Relaxed structures: Pm-3m SmRh(100) on Fd-3m Si(100)

5 cells of SmRh(100) on 4 of Si(100), with [02-1] along [011]; the film is strained by −1.0% and −1.0% in the plane and +0.9% along its normal. The learned potential PET-MAD placed the film on the substrate, for up to three pairs of terminations. DFT then relaxed up to 6 Å on each side of the interface, with the rest of the substrate held and the rest of the film rigid, and the same atoms of each slab alone.

The interface (8 H, 20 Rh, 68 Si and 20 Sm atoms), relaxed in r2SCAN+rVV10:
116
Lattice="7.6806 0 0 0 7.6806 0 0 0 50.4" pbc="T T F"
H 1.923 1.66 7.335
H 5.763 1.66 7.335
H 1.923 5.5 7.335
H 5.763 5.5 7.335
H 1.915 3.691 8.486
H 5.755 3.691 8.486
H 1.915 7.531 8.486
H 5.755 7.531 8.486
Si 1.92 2.223 8.709
Si 5.76 2.223 8.709
Si 1.92 6.063 8.709
Si 5.76 6.063 8.709
Si 3.839 1.895 10
Si 7.679 1.895 10
Si 3.839 5.736 10
Si 7.679 5.736 10
Si 0 3.818 11.357
Si 3.841 3.818 11.357
Si 0 7.658 11.357
Si 3.841 7.658 11.357
Si 1.92 0.002 12.713
Si 5.76 0.002 12.713
Si 1.92 3.842 12.713
Si 5.76 3.842 12.713
Si 1.92 1.92 14.068
Si 5.76 1.92 14.068
Si 1.92 5.76 14.068
Si 5.76 5.76 14.068
Si 0 1.92 15.425
Si 3.84 1.92 15.425
Si 0 5.76 15.425
Si 3.84 5.76 15.425
Si 0 0 16.783
Si 3.84 0 16.783
Si 0 3.84 16.783
Si 3.84 3.84 16.783
Si 1.92 0 18.141
Si 5.76 0 18.141
Si 1.92 3.84 18.141
Si 5.76 3.84 18.141
Si 1.92 1.92 19.498
Si 5.76 1.92 19.498
Si 1.92 5.76 19.498
Si 5.76 5.76 19.498
Si 0 1.92 20.856
Si 3.84 1.92 20.856
Si 0 5.76 20.856
Si 3.84 5.76 20.856
Si 0 0 22.214
Si 3.84 0 22.214
Si 0 3.84 22.214
Si 3.84 3.84 22.214
Si 1.92 0 23.572
Si 5.76 0 23.572
Si 1.92 3.84 23.572
Si 5.76 3.84 23.572
Si 1.92 1.92 24.929
Si 5.76 1.92 24.929
Si 1.92 5.76 24.929
Si 5.76 5.76 24.929
Si 0.001 1.773 26.288
Si 3.834 1.94 26.298
Si 0.003 5.778 26.312
Si 3.846 5.889 26.273
Si 7.622 3.745 27.477
Si 3.894 3.945 27.531
Si 3.764 0.079 27.755
Si 0.099 7.611 27.856
Si 1.897 3.877 28.707
Si 5.793 3.843 28.952
Si 5.737 0.036 29.051
Si 1.999 0.003 29.436
Si 2.24 2.268 30.335
Si 5.124 5.74 30.289
Si 1.173 5.316 30.358
Si 5.787 2 30.477
Rh 4.117 3.573 30.896
Rh 6.88 4.346 31.117
Rh 3 6.283 31.249
Rh 0.3 1.589 31.279
Rh 5.696 7.6 31.576
Sm 3.429 0.868 32.88
Sm 0.358 6.908 32.946
Sm 1.808 3.809 33.026
Sm 4.915 5.277 33.264
Sm 6.444 2.365 33.378
Rh 2.604 6.183 34.793
Rh 5.691 7.642 34.798
Rh 1.152 1.496 34.854
Rh 4.025 3.007 34.942
Rh 7.345 4.687 34.905
Sm 3.394 0.764 36.599
Sm 6.466 2.3 36.599
Sm 1.858 3.836 36.599
Sm 4.93 5.372 36.599
Sm 0.322 6.908 36.599
Rh 1.09 1.532 38.349
Rh 4.162 3.068 38.349
Rh 7.234 4.604 38.349
Rh 2.626 6.14 38.349
Rh 5.698 7.676 38.349
Sm 3.395 0.766 39.99
Sm 6.467 2.302 39.99
Sm 1.859 3.838 39.99
Sm 4.931 5.374 39.99
Sm 0.322 6.91 39.99
Rh 1.086 1.529 41.777
Rh 4.158 3.065 41.777
Rh 7.23 4.601 41.777
Rh 2.622 6.137 41.777
Rh 5.694 7.673 41.777
Sm 3.389 0.761 43.312
Sm 6.461 2.297 43.312
Sm 1.853 3.834 43.312
Sm 4.925 5.37 43.312
Sm 0.317 6.906 43.312

The strained slab of Pm-3m SmRh(100) alone (20 Rh and 20 Sm atoms), relaxed in r2SCAN+rVV10:
40
Lattice="7.6806 0 0 0 7.6806 0 0 0 25.6" pbc="T T F"
Rh 5.77 0.016 7.074
Rh 1.162 1.552 7.074
Rh 4.234 3.088 7.074
Rh 7.306 4.625 7.074
Rh 2.698 6.161 7.074
Sm 3.466 0.785 8.308
Sm 6.538 2.321 8.308
Sm 1.93 3.857 8.308
Sm 5.002 5.393 8.308
Sm 0.394 6.929 8.308
Rh 5.77 0.018 10.109
Rh 1.162 1.554 10.109
Rh 4.234 3.09 10.109
Rh 7.306 4.626 10.109
Rh 2.698 6.162 10.109
Sm 3.466 0.787 11.758
Sm 6.538 2.323 11.758
Sm 1.93 3.859 11.758
Sm 5.002 5.395 11.758
Sm 0.394 6.931 11.758
Rh 5.77 0.019 13.508
Rh 1.162 1.555 13.508
Rh 4.234 3.091 13.508
Rh 7.306 4.627 13.508
Rh 2.698 6.163 13.508
Sm 3.467 0.789 15.149
Sm 6.539 2.325 15.149
Sm 1.931 3.861 15.149
Sm 5.003 5.397 15.149
Sm 0.395 6.933 15.149
Rh 5.767 0.016 16.936
Rh 1.158 1.552 16.936
Rh 4.23 3.088 16.936
Rh 7.303 4.624 16.936
Rh 2.694 6.16 16.936
Sm 3.461 0.784 18.471
Sm 6.534 2.321 18.471
Sm 1.925 3.857 18.471
Sm 4.998 5.393 18.471
Sm 0.389 6.929 18.471
